Relaxed point defects in ZrSi (Cmcm)

Each is one defect in a periodic cell, named by the atoms that it adds and removes. Nearby atoms may have rearranged, and its site needn't be the most stable one. Unless it was free, the lattice is the bulk crystal's, which may come from another functional.

Lu in place of one Zr atom (LuSi24Zr23), relaxed in r2SCAN:
48
Lattice="0 -9.9454 0 5.6522 4.9727 -7.5213 5.6522 -4.9727 7.5213" pbc="T T T"
Lu 5.652 -3.513 -6.581
Si 5.652 -0.739 -6.581
Zr 5.652 -6.419 -4.702
Si 3.75 -4.203 -4.691
Si 7.555 -4.203 -4.691
Zr 3.76 -1.44 -4.696
Zr 7.544 -1.44 -4.696
Si 5.652 0.783 -4.703
Si 3.765 -5.749 -2.821
Si 7.54 -5.749 -2.821
Zr 5.652 -3.529 -2.822
Si 5.652 -0.773 -2.827
Zr 3.773 1.446 -2.828
Zr 7.531 1.446 -2.828
Si 1.903 -9.176 -0.95
Si 9.402 -9.176 -0.95
Si 5.652 -9.175 -0.946
Zr 1.892 -6.413 -0.945
Zr 5.652 -6.42 -0.944
Zr 9.412 -6.413 -0.945
Si 3.769 -4.204 -0.939
Si 7.536 -4.204 -0.939
Zr 3.777 -1.452 -0.943
Zr 7.528 -1.452 -0.943
Zr 3.778 -8.499 0.94
Zr 7.526 -8.499 0.94
Si 3.77 -5.75 0.94
Si 7.534 -5.75 0.94
Zr 1.889 -3.524 0.94
Zr 5.652 -3.526 0.94
Zr 9.415 -3.524 0.94
Si 1.898 -0.78 0.94
Si 5.652 -0.77 0.94
Si 9.406 -0.78 0.94
Zr 3.777 -11.397 2.824
Zr 7.528 -11.397 2.824
Si 5.652 -9.175 2.826
Zr 5.652 -6.42 2.825
Si 3.769 -4.204 2.819
Si 7.536 -4.204 2.819
Si 5.652 -10.719 4.707
Zr 3.773 -8.499 4.709
Zr 7.531 -8.499 4.709
Si 3.765 -5.749 4.701
Si 7.54 -5.749 4.701
Zr 5.652 -3.529 4.702
Si 5.652 -9.162 6.584
Zr 5.652 -6.419 6.583

Lu in place of one Si atom (LuSi23Zr24), relaxed in r2SCAN:
48
Lattice="0 -9.9454 0 5.6522 4.9727 -7.5213 5.6522 -4.9727 7.5213" pbc="T T T"
Zr 5.652 -3.765 -6.581
Lu 5.652 -1.03 -6.581
Zr 5.652 -6.392 -4.708
Si 3.753 -4.21 -4.705
Si 7.552 -4.21 -4.705
Si 5.652 0.802 -4.677
Zr 3.66 -1.445 -4.565
Zr 7.644 -1.445 -4.565
Si 3.801 -5.738 -2.854
Si 7.503 -5.738 -2.854
Zr 5.652 -3.501 -2.837
Si 5.652 -0.745 -2.827
Zr 3.764 1.467 -2.804
Zr 7.54 1.467 -2.804
Zr 1.992 -6.417 -1.076
Zr 9.313 -6.417 -1.076
Si 3.776 -4.192 -0.955
Si 7.528 -4.192 -0.955
Si 1.9 -9.182 -0.936
Si 5.652 -9.162 -0.932
Si 9.405 -9.182 -0.936
Zr 5.652 -6.391 -0.924
Zr 3.778 -1.436 -0.937
Zr 7.526 -1.436 -0.937
Zr 3.762 -8.493 0.94
Zr 7.543 -8.493 0.94
Si 3.719 -5.726 0.94
Si 7.585 -5.726 0.94
Zr 1.892 -3.506 0.94
Zr 5.652 -3.527 0.94
Zr 9.412 -3.506 0.94
Si 1.916 -0.796 0.94
Si 5.652 -0.767 0.94
Si 9.388 -0.796 0.94
Zr 3.778 -11.382 2.817
Zr 7.526 -11.382 2.817
Si 5.652 -9.162 2.812
Zr 5.652 -6.391 2.805
Si 3.776 -4.192 2.836
Si 7.528 -4.192 2.836
Si 5.652 -10.69 4.707
Zr 3.764 -8.478 4.685
Zr 7.54 -8.478 4.685
Si 3.801 -5.738 4.735
Si 7.503 -5.738 4.735
Zr 5.652 -3.501 4.717
Si 5.652 -9.143 6.558
Zr 5.652 -6.392 6.588
